Relaxed structures: Pm-3m Ca3PN(100) on R-3m BaGeF6(11-20)

4 cells of Ca3PN(100) on 3 of BaGeF6(11-20), with [001] along [1-10-1]; the film is strained by +3.2% and −2.4% in the plane and +0.1% along its normal. The learned potential PET-MAD placed the film on the substrate, for up to three pairs of terminations. DFT then relaxed up to 6 Å on each side of the interface, with the rest of the substrate held and the rest of the film rigid, and the same atoms of each slab alone.

The interface (15 Ba, 60 Ca, 90 F, 15 Ge, 20 N and 20 P atoms), relaxed in r2SCAN+rVV10:
220
Lattice="4.8121 0 0 0.7279 18.471 0 0 0 56" pbc="T T F"
F 0.606 2.369 6.971
F 2.842 3.779 6.969
F 4.057 8.526 6.971
F 1.481 9.936 6.969
F 2.695 14.683 6.971
F 4.932 16.093 6.969
F 2.554 1.449 8.182
Ge 1.726 3.074 8.155
F 0.902 4.699 8.185
F 1.192 7.606 8.182
Ge 0.365 9.231 8.155
F 4.353 10.856 8.185
F 4.643 13.763 8.182
Ge 3.816 15.388 8.155
F 2.991 17.013 8.185
Ba 3.453 6.154 8.322
Ba 2.091 12.311 8.322
Ba 0.73 18.468 8.322
F 0.619 2.46 9.467
F 2.837 3.693 9.464
F 4.069 8.617 9.467
F 1.476 9.85 9.464
F 2.708 14.774 9.467
F 4.927 16.007 9.464
F 3.557 0.586 10.67
F 4.707 5.569 10.671
F 2.195 6.743 10.67
F 3.346 11.726 10.671
F 0.834 12.9 10.67
F 1.984 17.883 10.671
Ge 2.407 -0.002 11.932
F 1.678 1.641 11.916
Ba 4.131 3.077 11.861
F 1.775 4.512 11.918
Ge 1.046 6.155 11.932
F 0.316 7.798 11.916
Ba 2.769 9.234 11.861
F 5.226 10.669 11.918
Ge 4.496 12.312 11.932
F 3.767 13.955 11.916
Ba 1.408 15.391 11.861
F 3.865 16.826 11.918
F 3.565 0.587 13.172
F 4.698 5.57 13.172
F 2.204 6.744 13.172
F 3.336 11.727 13.172
F 0.842 12.901 13.172
F 1.975 17.884 13.172
F 0.566 2.491 14.3
F 2.884 3.666 14.3
F 4.017 8.648 14.3
F 1.523 9.823 14.3
F 2.656 14.805 14.3
F 4.974 15.98 14.3
Ba 0 0 15.554
F 2.461 1.429 15.554
Ge 1.725 3.079 15.554
F 0.99 4.728 15.554
Ba 3.451 6.157 15.554
F 1.099 7.587 15.554
Ge 0.364 9.236 15.554
F 4.441 10.884 15.554
Ba 2.089 12.314 15.554
F 4.55 13.743 15.554
Ge 3.815 15.393 15.554
F 3.079 17.041 15.554
F 0.566 2.491 16.808
F 2.884 3.666 16.808
F 4.017 8.648 16.808
F 1.523 9.823 16.808
F 2.656 14.805 16.808
F 4.974 15.98 16.808
F 3.565 0.587 17.935
F 4.698 5.57 17.935
F 2.204 6.744 17.935
F 3.336 11.727 17.935
F 0.842 12.901 17.935
F 1.975 17.884 17.935
F 1.796 4.5 19.09
F 3.876 16.758 19.077
Ba 4.15 3.059 19.188
Ge 1.057 6.128 19.191
F 0.313 7.779 19.241
Ba 2.806 9.19 19.247
F 0.464 10.633 19.188
Ge 4.512 12.276 19.204
Ba 1.421 15.338 19.202
Ge 3.169 18.408 19.168
F 1.7 1.573 19.291
F 3.743 13.908 19.263
F 3.693 0.455 20.349
F 0.853 12.864 20.45
F 4.757 5.5 20.459
F 2.207 6.719 20.456
F 3.399 11.613 20.463
F 2.076 17.761 20.451
F 2.635 3.677 21.353
F 4.818 15.976 21.457
F 0.42 2.484 21.653
F 2.529 14.863 21.915
F 4.145 8.558 21.976
F 2.407 1.239 22.409
F 1.569 9.66 22.499
Ba 0.008 0.05 22.682
Ge 1.807 2.911 22.764
Ge 3.869 15.509 22.901
F 3.17 17.174 22.931
Ba 3.313 5.9 22.969
F 4.596 13.858 22.993
F 0.981 4.496 23.066
Ba 2.162 12.304 23.095
F 0.999 7.308 23.456
Ge 5.053 8.957 23.477
F 3.343 3.179 23.611
F 4.338 10.663 23.592
F 5.288 16.162 23.88
F 0.924 2.19 24.157
F 3.669 8.238 24.418
F 3.062 15.208 24.455
F 1.065 9.354 25.03
N 1.863 12.718 25.555
Ca 4.791 3.973 25.726
N 2.544 4.817 25.66
Ca 1.099 14.859 25.709
Ca 4.851 11.448 25.885
Ca 2.369 6.824 26.306
Ca 2.358 3.923 27.922
Ca 2.517 13.122 27.998
Ca 2.844 18.3 27.978
P 4.785 6.777 28.131
P 4.698 2.043 28.15
Ca 2.412 9.322 28.215
P 5.142 15.87 28.198
P 4.828 11.171 28.574
Ca 2.352 6.599 30.181
Ca 2.706 15.819 30.152
N 2.292 4.293 30.3
Ca 4.693 4.341 30.302
N 2.586 13.512 30.334
Ca 5.223 18.123 30.334
N 2.826 18.164 30.259
N 2.423 8.938 30.381
Ca 4.831 8.851 30.449
Ca 5.004 13.583 30.37
Ca 2.163 1.996 30.468
Ca 2.528 11.246 30.661
P 4.574 1.994 32.708
Ca 2.259 4.303 32.708
P 4.756 6.611 32.708
Ca 2.441 8.92 32.708
P 4.938 11.229 32.708
Ca 2.623 13.538 32.708
P 5.12 15.847 32.708
Ca 2.805 18.156 32.708
Ca 2.168 1.994 35.059
N 2.259 4.303 35.059
Ca 4.665 4.303 35.059
Ca 2.35 6.611 35.059
N 2.441 8.92 35.059
Ca 4.847 8.92 35.059
Ca 2.532 11.229 35.059
N 2.623 13.538 35.059
Ca 5.029 13.538 35.059
Ca 2.714 15.847 35.059
N 2.805 18.156 35.059
Ca 5.211 18.156 35.059
P 4.574 1.994 37.41
Ca 2.259 4.303 37.41
P 4.756 6.611 37.41
Ca 2.441 8.92 37.41
P 4.938 11.229 37.41
Ca 2.623 13.538 37.41
P 5.12 15.847 37.41
Ca 2.805 18.156 37.41
Ca 2.168 1.994 39.761
N 2.259 4.303 39.761
Ca 4.665 4.303 39.761
Ca 2.35 6.611 39.761
N 2.441 8.92 39.761
Ca 4.847 8.92 39.761
Ca 2.532 11.229 39.761
N 2.623 13.538 39.761
Ca 5.029 13.538 39.761
Ca 2.714 15.847 39.761
N 2.805 18.156 39.761
Ca 5.211 18.156 39.761
P 4.574 1.994 42.112
Ca 2.259 4.303 42.112
P 4.756 6.611 42.112
Ca 2.441 8.92 42.112
P 4.938 11.229 42.112
Ca 2.623 13.538 42.112
P 5.12 15.847 42.112
Ca 2.805 18.156 42.112
Ca 2.346 6.61 44.165
Ca 2.71 15.845 44.165
N 2.421 8.912 44.433
N 2.785 18.148 44.433
N 2.277 4.315 44.507
Ca 4.686 4.263 44.477
Ca 4.832 8.967 44.451
Ca 5.05 13.498 44.477
N 2.641 13.55 44.507
Ca 5.196 18.202 44.451
Ca 2.161 1.974 44.705
Ca 2.525 11.21 44.705
P 4.778 6.589 46.459
P 5.142 15.825 46.459
Ca 2.393 8.307 46.742
Ca 2.757 17.543 46.742
P 4.448 2.087 46.804
Ca 2.377 4.669 46.759
P 4.812 11.323 46.804
Ca 2.741 13.905 46.759
Ca 2.019 1.707 48.61
Ca 2.383 10.942 48.61
N 2.388 8.855 48.937
N 2.752 18.091 48.937
Ca 4.791 8.332 48.965
Ca 5.155 17.567 48.965

The strained slab of Pm-3m Ca3PN(100) alone (60 Ca, 20 N and 20 P atoms), relaxed in r2SCAN+rVV10:
100
Lattice="4.8121 0 0 0.7279 18.471 0 0 0 38.4" pbc="T T F"
Ca 4.599 3.681 7.643
Ca 4.958 12.913 7.641
N 2.186 4.19 7.653
N 2.544 13.423 7.652
Ca 2.173 6.28 8.01
Ca 2.529 15.514 8.008
Ca 2.207 3.603 9.847
P 4.606 6.621 9.783
Ca 2.568 12.841 9.847
P 4.963 15.855 9.782
Ca 2.564 9.207 9.859
Ca 2.935 18.441 9.858
P 4.596 1.885 10.134
P 4.956 11.121 10.134
Ca 2.322 6.512 11.908
Ca 2.687 15.747 11.91
Ca 4.636 4.256 12.139
Ca 4.853 8.812 12.141
N 2.447 8.854 12.096
Ca 4.999 13.492 12.138
Ca 5.219 18.048 12.142
N 2.812 18.09 12.096
N 2.227 4.208 12.15
N 2.589 13.444 12.15
Ca 2.136 1.911 12.432
Ca 2.501 11.147 12.432
P 4.566 1.911 14.496
Ca 2.251 4.22 14.496
P 4.748 6.529 14.496
Ca 2.433 8.838 14.496
P 4.93 11.147 14.496
Ca 2.615 13.456 14.496
P 5.112 15.765 14.496
Ca 2.797 18.073 14.496
Ca 2.16 1.911 16.846
N 2.251 4.22 16.846
Ca 4.657 4.22 16.846
Ca 2.342 6.529 16.846
N 2.433 8.838 16.846
Ca 4.839 8.838 16.846
Ca 2.524 11.147 16.846
N 2.615 13.456 16.846
Ca 5.021 13.456 16.846
Ca 2.706 15.765 16.846
N 2.797 18.073 16.846
Ca 5.203 18.073 16.846
P 4.566 1.911 19.197
Ca 2.251 4.22 19.197
P 4.748 6.529 19.197
Ca 2.433 8.838 19.197
P 4.93 11.147 19.197
Ca 2.615 13.456 19.197
P 5.112 15.765 19.197
Ca 2.797 18.073 19.197
Ca 2.16 1.911 21.548
N 2.251 4.22 21.548
Ca 4.657 4.22 21.548
Ca 2.342 6.529 21.548
N 2.433 8.838 21.548
Ca 4.839 8.838 21.548
Ca 2.524 11.147 21.548
N 2.615 13.456 21.548
Ca 5.021 13.456 21.548
Ca 2.706 15.765 21.548
N 2.797 18.073 21.548
Ca 5.203 18.073 21.548
P 4.566 1.911 23.899
Ca 2.251 4.22 23.899
P 4.748 6.529 23.899
Ca 2.433 8.838 23.899
P 4.93 11.147 23.899
Ca 2.615 13.456 23.899
P 5.112 15.765 23.899
Ca 2.797 18.073 23.899
Ca 2.338 6.528 25.953
Ca 2.702 15.763 25.953
N 2.413 8.83 26.221
Ca 4.824 8.885 26.238
N 2.777 18.065 26.221
Ca 5.188 18.12 26.238
N 2.269 4.233 26.294
Ca 4.678 4.181 26.264
Ca 5.042 13.416 26.264
N 2.633 13.468 26.294
Ca 2.153 1.892 26.492
Ca 2.517 11.128 26.492
P 4.77 6.507 28.247
P 5.134 15.742 28.247
Ca 2.369 4.587 28.546
Ca 2.385 8.225 28.529
Ca 2.733 13.823 28.546
Ca 2.749 17.46 28.529
P 4.44 2.005 28.591
P 4.804 11.241 28.591
Ca 2.011 1.625 30.398
Ca 2.375 10.86 30.398
N 2.38 8.773 30.724
N 2.744 18.009 30.724
Ca 4.783 8.249 30.752
Ca 5.147 17.485 30.752

The interface (15 Ba, 60 Ca, 90 F, 15 Ge, 20 N and 20 P atoms), relaxed in r2SCAN+rVV10:
220
Lattice="4.8121 0 0 0.7279 18.471 0 0 0 56" pbc="T T F"
F 0.606 2.369 6.85
F 2.842 3.779 6.848
F 4.057 8.526 6.85
F 1.481 9.936 6.848
F 2.695 14.683 6.85
F 4.932 16.093 6.848
Ge 1.726 3.074 8.034
Ge 0.365 9.231 8.034
Ge 3.816 15.388 8.034
F 2.554 1.449 8.061
F 0.902 4.699 8.064
F 1.192 7.606 8.061
F 4.353 10.856 8.064
F 4.643 13.763 8.061
F 2.991 17.013 8.064
Ba 3.453 6.154 8.201
Ba 2.091 12.311 8.201
Ba 0.73 18.468 8.201
F 0.619 2.46 9.345
F 2.837 3.693 9.342
F 4.069 8.617 9.345
F 1.476 9.85 9.342
F 2.708 14.774 9.345
F 4.927 16.007 9.342
F 3.557 0.586 10.549
F 2.195 6.743 10.549
F 0.834 12.9 10.549
F 4.707 5.569 10.55
F 3.346 11.726 10.55
F 1.984 17.883 10.55
Ba 4.131 3.077 11.74
Ba 2.769 9.234 11.74
Ba 1.408 15.391 11.74
Ge 2.407 -0.002 11.81
F 1.678 1.641 11.795
F 1.775 4.512 11.797
Ge 1.046 6.155 11.81
F 0.316 7.798 11.795
F 5.226 10.669 11.797
Ge 4.496 12.312 11.81
F 3.767 13.955 11.795
F 3.865 16.826 11.797
F 3.565 0.587 13.051
F 4.698 5.57 13.051
F 2.204 6.744 13.051
F 3.336 11.727 13.051
F 0.842 12.901 13.051
F 1.975 17.884 13.051
F 0.566 2.491 14.179
F 2.884 3.666 14.179
F 4.017 8.648 14.179
F 1.523 9.823 14.179
F 2.656 14.805 14.179
F 4.974 15.98 14.179
Ba 0 0 15.433
F 2.461 1.429 15.433
Ge 1.725 3.079 15.433
F 0.99 4.728 15.433
Ba 3.451 6.157 15.433
F 1.099 7.587 15.433
Ge 0.364 9.236 15.433
F 4.441 10.884 15.433
Ba 2.089 12.314 15.433
F 4.55 13.743 15.433
Ge 3.815 15.393 15.433
F 3.079 17.041 15.433
F 0.566 2.491 16.687
F 2.884 3.666 16.687
F 4.017 8.648 16.687
F 1.523 9.823 16.687
F 2.656 14.805 16.687
F 4.974 15.98 16.687
F 3.565 0.587 17.814
F 4.698 5.57 17.814
F 2.204 6.744 17.814
F 3.336 11.727 17.814
F 0.842 12.901 17.814
F 1.975 17.884 17.814
F 1.8 4.437 18.942
Ge 1.089 6.087 19.03
Ba 2.764 9.26 19.036
F 5.23 10.64 18.958
F 1.641 1.607 19.126
Ba 4.121 3.031 19.094
Ge 4.51 12.283 19.085
F 3.769 13.938 19.129
Ba 1.416 15.33 19.144
F 3.895 16.816 19.074
Ge 3.134 18.444 19.068
F 0.332 7.708 19.187
F 2.337 6.592 20.214
F 3.556 0.591 20.324
F 4.822 5.401 20.308
F 3.394 11.659 20.339
F 0.861 12.852 20.335
F 2.015 17.83 20.349
F 1.31 9.908 21.242
F 2.655 3.603 21.443
F 3.846 8.656 21.461
F 2.522 14.779 21.737
F 4.787 16 21.693
F 0.36 2.673 21.986
F 1.12 7.505 22.252
Ba 3.541 6.073 22.437
Ge 0.39 9.12 22.542
Ba 4.71 0.109 22.776
F 1.125 4.976 22.868
F 4.424 10.69 22.908
F 2.33 1.547 23.006
Ge 1.75 3.254 22.994
F 4.462 13.709 22.969
Ge 3.696 15.352 22.956
F 2.903 17.023 23.09
Ba 1.943 12.226 23.256
F 1.825 9.47 23.578
F 3.18 3.896 23.861
F 4.293 8.245 23.893
F 4.796 15.977 24.234
F 2.586 14.791 24.27
F 0.869 3.146 24.522
Ca 2.877 8.955 25.609
Ca 3.135 17.111 25.764
P 4.819 0.463 25.87
P 0.477 10.706 26.123
Ca 0.136 3.406 26.87
Ca 2.472 1.295 27.357
N 2.579 3.643 27.716
N 2.831 8.259 27.813
Ca 2.893 10.895 27.775
Ca 0.516 13.02 27.875
N 3.122 17.366 28.046
Ca 0.426 8.572 28.147
N 2.925 13.114 28.185
Ca 2.736 5.93 28.277
Ca 0.721 17.608 28.325
Ca 3.022 15.235 28.866
Ca 2.463 3.407 30.121
P 0.372 6.181 30.295
Ca 2.793 8.375 30.351
Ca 2.885 12.627 30.404
Ca 3.15 17.879 30.408
P 4.86 1.322 30.492
P 0.454 10.611 30.461
P 0.619 15.285 30.512
Ca 2.48 1.381 32.693
Ca 0.165 3.69 32.693
N 2.571 3.69 32.693
Ca 2.663 5.998 32.693
Ca 0.347 8.307 32.693
N 2.753 8.307 32.693
Ca 2.844 10.616 32.693
Ca 0.529 12.925 32.693
N 2.935 12.925 32.693
Ca 3.026 15.234 32.693
Ca 0.711 17.543 32.693
N 3.117 17.543 32.693
P 0.074 1.381 35.044
Ca 2.571 3.69 35.044
P 0.256 5.998 35.044
Ca 2.753 8.307 35.044
P 0.438 10.616 35.044
Ca 2.935 12.925 35.044
P 0.62 15.234 35.044
Ca 3.117 17.543 35.044
Ca 2.48 1.381 37.395
Ca 0.165 3.69 37.395
N 2.571 3.69 37.395
Ca 2.663 5.998 37.395
Ca 0.347 8.307 37.395
N 2.753 8.307 37.395
Ca 2.844 10.616 37.395
Ca 0.529 12.925 37.395
N 2.935 12.925 37.395
Ca 3.026 15.234 37.395
Ca 0.711 17.543 37.395
N 3.117 17.543 37.395
P 0.074 1.381 39.745
Ca 2.571 3.69 39.745
P 0.256 5.998 39.745
Ca 2.753 8.307 39.745
P 0.438 10.616 39.745
Ca 2.935 12.925 39.745
P 0.62 15.234 39.745
Ca 3.117 17.543 39.745
Ca 2.48 1.381 42.096
Ca 0.165 3.69 42.096
N 2.571 3.69 42.096
Ca 2.663 5.998 42.096
Ca 0.347 8.307 42.096
N 2.753 8.307 42.096
Ca 2.844 10.616 42.096
Ca 0.529 12.925 42.096
N 2.935 12.925 42.096
Ca 3.026 15.234 42.096
Ca 0.711 17.543 42.096
N 3.117 17.543 42.096
P 0.102 1.466 44.341
P 0.248 5.966 44.281
P 0.466 10.701 44.341
P 0.612 15.201 44.281
Ca 2.613 3.877 44.413
Ca 2.977 13.113 44.413
Ca 2.687 8.044 44.473
Ca 3.051 17.279 44.473
Ca 2.491 1.332 46.198
Ca 2.855 10.568 46.198
Ca 0.198 3.802 46.569
Ca 0.562 13.038 46.569
N 2.603 3.549 46.83
N 2.729 8.366 46.753
N 2.967 12.785 46.83
N 3.093 17.601 46.753
Ca 2.669 6.1 47.131
Ca 3.033 15.336 47.131
Ca 5.121 8.167 47.217
Ca 5.485 17.402 47.217
P 0.228 5.575 48.761
P 0.592 14.811 48.761
Ca 2.609 3.962 49.099
Ca 2.973 13.198 49.099

The strained slab of Pm-3m Ca3PN(100) alone (60 Ca, 20 N and 20 P atoms), relaxed in r2SCAN+rVV10:
100
Lattice="4.8121 0 0 0.7279 18.471 0 0 0 38.4" pbc="T T F"
Ca 2.751 8.565 7.456
Ca 3.115 17.802 7.455
P 4.817 0.948 7.786
P 5.181 10.183 7.786
Ca 2.44 1.493 9.354
Ca 2.804 10.728 9.354
Ca 4.893 3.502 9.55
Ca 5.257 12.737 9.55
N 2.736 8.19 9.717
N 3.1 17.425 9.717
N 2.507 3.729 9.867
N 2.871 12.964 9.867
Ca 5.143 8.454 10.009
Ca 5.507 17.689 10.008
Ca 2.622 5.953 10.325
Ca 2.986 15.188 10.325
Ca 2.461 3.412 12.134
Ca 2.825 12.648 12.134
P 5.044 6.082 12.189
Ca 2.739 8.488 12.173
P 5.408 15.318 12.189
Ca 3.103 17.723 12.173
P 4.839 1.356 12.267
P 5.203 10.591 12.267
Ca 2.43 1.374 14.5
N 2.521 3.683 14.5
Ca 4.927 3.683 14.5
Ca 2.612 5.992 14.5
N 2.703 8.3 14.5
Ca 5.109 8.3 14.5
Ca 2.794 10.609 14.5
N 2.885 12.918 14.5
Ca 5.291 12.918 14.5
Ca 2.976 15.227 14.5
N 3.067 17.536 14.5
Ca 5.473 17.536 14.5
P 4.836 1.374 16.851
Ca 2.521 3.683 16.851
P 5.018 5.992 16.851
Ca 2.703 8.3 16.851
P 5.2 10.609 16.851
Ca 2.885 12.918 16.851
P 5.382 15.227 16.851
Ca 3.067 17.536 16.851
Ca 2.43 1.374 19.201
N 2.521 3.683 19.201
Ca 4.927 3.683 19.201
Ca 2.612 5.992 19.201
N 2.703 8.3 19.201
Ca 5.109 8.3 19.201
Ca 2.794 10.609 19.201
N 2.885 12.918 19.201
Ca 5.291 12.918 19.201
Ca 2.976 15.227 19.201
N 3.067 17.536 19.201
Ca 5.473 17.536 19.201
P 4.836 1.374 21.552
Ca 2.521 3.683 21.552
P 5.018 5.992 21.552
Ca 2.703 8.3 21.552
P 5.2 10.609 21.552
Ca 2.885 12.918 21.552
P 5.382 15.227 21.552
Ca 3.067 17.536 21.552
Ca 2.43 1.374 23.903
N 2.521 3.683 23.903
Ca 4.927 3.683 23.903
Ca 2.612 5.992 23.903
N 2.703 8.3 23.903
Ca 5.109 8.3 23.903
Ca 2.794 10.609 23.903
N 2.885 12.918 23.903
Ca 5.291 12.918 23.903
Ca 2.976 15.227 23.903
N 3.067 17.536 23.903
Ca 5.473 17.536 23.903
P 4.864 1.459 26.148
P 5.01 5.959 26.088
P 5.228 10.695 26.148
P 5.374 15.194 26.088
Ca 2.562 3.871 26.22
Ca 2.926 13.106 26.22
Ca 2.637 8.037 26.28
Ca 3.001 17.273 26.28
Ca 2.441 1.325 28.006
Ca 2.805 10.561 28.006
Ca 4.96 3.796 28.376
Ca 5.324 13.031 28.376
N 2.553 3.542 28.637
N 2.679 8.359 28.56
N 2.917 12.778 28.637
N 3.043 17.594 28.56
Ca 2.619 6.094 28.938
Ca 2.983 15.329 28.938
Ca 5.071 8.16 29.024
Ca 5.435 17.396 29.024
P 4.99 5.568 30.567
P 5.354 14.804 30.567
Ca 2.559 3.956 30.906
Ca 2.923 13.191 30.906
